Relaxed crystal structures

Cu2P (Fm-3m), relaxed in r2SCAN:
{"group": "Fm-3m", "cell": {"a": 5.446}, "sites": [["Cu", "8c", 0.25, 0.25, 0.25], ["P", "4a", 0, 0, 0]]}

Cu3BeP2 (P-4m2), relaxed in r2SCAN:
{"group": "P-4m2", "cell": {"a": 3.79, "c": 5.436}, "sites": [["Be", "1a", 0, 0, 0], ["Cu", "1b", 0.5, 0.5, 0], ["Cu", "1c", 0.5, 0.5, 0.5], ["Cu", "1d", 0, 0, 0.5], ["P", "2g", 0, 0.5, 0.2403]]}

NaCaCu2P2 (P-3m1), relaxed in r2SCAN:
{"group": "P-3m1", "cell": {"a": 3.9, "c": 8.43}, "sites": [["Ca", "1a", 0, 0, 0], ["Na", "1b", 0, 0, 0.5], ["Cu", "2d", "1/3", "2/3", 0.7495], ["P", "2d", "1/3", "2/3", 0.2407]]}

Cu8P4H (Pm-3m), relaxed in r2SCAN:
{"group": "Pm-3m", "cell": {"a": 5.472}, "sites": [["Cu", "8g", 0.2512, 0.2512, 0.2512], ["P", "1a", 0, 0, 0], ["P", "3c", 0, 0.5, 0.5], ["H", "1b", 0.5, 0.5, 0.5]]}

Cu8P4H (P4mm), no spin, relaxed in r2SCAN:
{"group": "P4mm", "cell": {"a": 5.576, "c": 5.376}, "sites": [["H", "1b", 0.5, 0.5, 0.265], ["P", "1a", 0, 0, 0.0109], ["P", "1b", 0.5, 0.5, 0.9875], ["P", "2c", 0.5, 0, 0.5166], ["Cu", "4d", 0.2335, 0.2335, 0.2775], ["Cu", "4d", 0.2453, 0.2453, 0.766]]}

CuPH (P4/nmm), relaxed in PBEsol:
{"group": "P4/nmm", "origin": 1, "cell": {"a": 3.783, "c": 5.485}, "sites": [["Cu", "2a", 0, 0, 0], ["P", "2c", 0, 0.5, 0.2288], ["H", "2c", 0, 0.5, 0.4904]]}

Cu2Be3P (R-3m), relaxed in PBEsol:
{"group": "R-3m", "cell": {"a": 4.455, "c": 10.505}, "sites": [["Cu", "6c", 0, 0, 0.3779], ["Be", "9d", 0.5, 0, 0.5], ["P", "3a", 0, 0, 0]]}

TiCuP (Pnma), relaxed in r2SCAN:
{"group": "Pnma", "cell": {"a": 6.089, "b": 3.526, "c": 7.29}, "sites": [["Ti", "4c", 0.0302, 0.25, 0.663], ["Cu", "4c", 0.1392, 0.25, 0.0626], ["P", "4c", 0.7643, 0.25, 0.1346]]}

TiCuP (P4/nmm), relaxed in r2SCAN:
{"group": "P4/nmm", "origin": 1, "cell": {"a": 3.487, "c": 6.459}, "sites": [["Cu", "2a", 0, 0, 0], ["Ti", "2c", 0, 0.5, 0.3633], ["P", "2c", 0, 0.5, 0.7457]]}

Ti2Cu2SiP (Pmc21), relaxed in r2SCAN:
{"group": "Pmc2_1", "cell": {"a": 3.584, "b": 7.228, "c": 6.165}, "sites": [["Ti", "2a", 0, 0.4134, 0.027], ["Cu", "2a", 0, 0.814, 0.1427], ["P", "2a", 0, 0.8798, 0.7656], ["Ti", "2b", 0.5, 0.0783, 0.9741], ["Cu", "2b", 0.5, 0.6853, 0.8525], ["Si", "2b", 0.5, 0.6217, 0.2315]]}

Ti2Cu2SiP (P4mm), relaxed in r2SCAN:
{"group": "P4mm", "cell": {"a": 3.515, "c": 6.495}, "sites": [["Cu", "2c", 0.5, 0, 0], ["Ti", "1a", 0, 0, 0.3648], ["P", "1a", 0, 0, 0.7489], ["Ti", "1b", 0.5, 0.5, 0.6414], ["Si", "1b", 0.5, 0.5, 0.2505]]}

Ti2Cu2SiP (P4mm), relaxed in PBEsol:
{"group": "P4mm", "cell": {"a": 3.493, "c": 6.456}, "sites": [["Cu", "2c", 0.5, 0, 0], ["Ti", "1a", 0, 0, 0.3659], ["P", "1a", 0, 0, 0.7493], ["Ti", "1b", 0.5, 0.5, 0.6436], ["Si", "1b", 0.5, 0.5, 0.2526]]}

Nb2Cu2SiP (P4mm), relaxed in PBEsol:
{"group": "P4mm", "cell": {"a": 3.515, "c": 6.571}, "sites": [["Cu", "2c", 0.5, 0, 0], ["Nb", "1a", 0, 0, 0.3649], ["P", "1a", 0, 0, 0.751], ["Nb", "1b", 0.5, 0.5, 0.6454], ["Si", "1b", 0.5, 0.5, 0.2468]]}

TiCu2P (Cmcm), relaxed in r2SCAN:
{"group": "Cmcm", "cell": {"a": 3.511, "b": 16.604, "c": 3.489}, "sites": [["Ti", "4c", 0, 0.1938, 0.25], ["P", "4c", 0, 0.3439, 0.25], ["Cu", "4c", 0, 0.5594, 0.25], ["Cu", "4c", 0, 0.9454, 0.25]]}
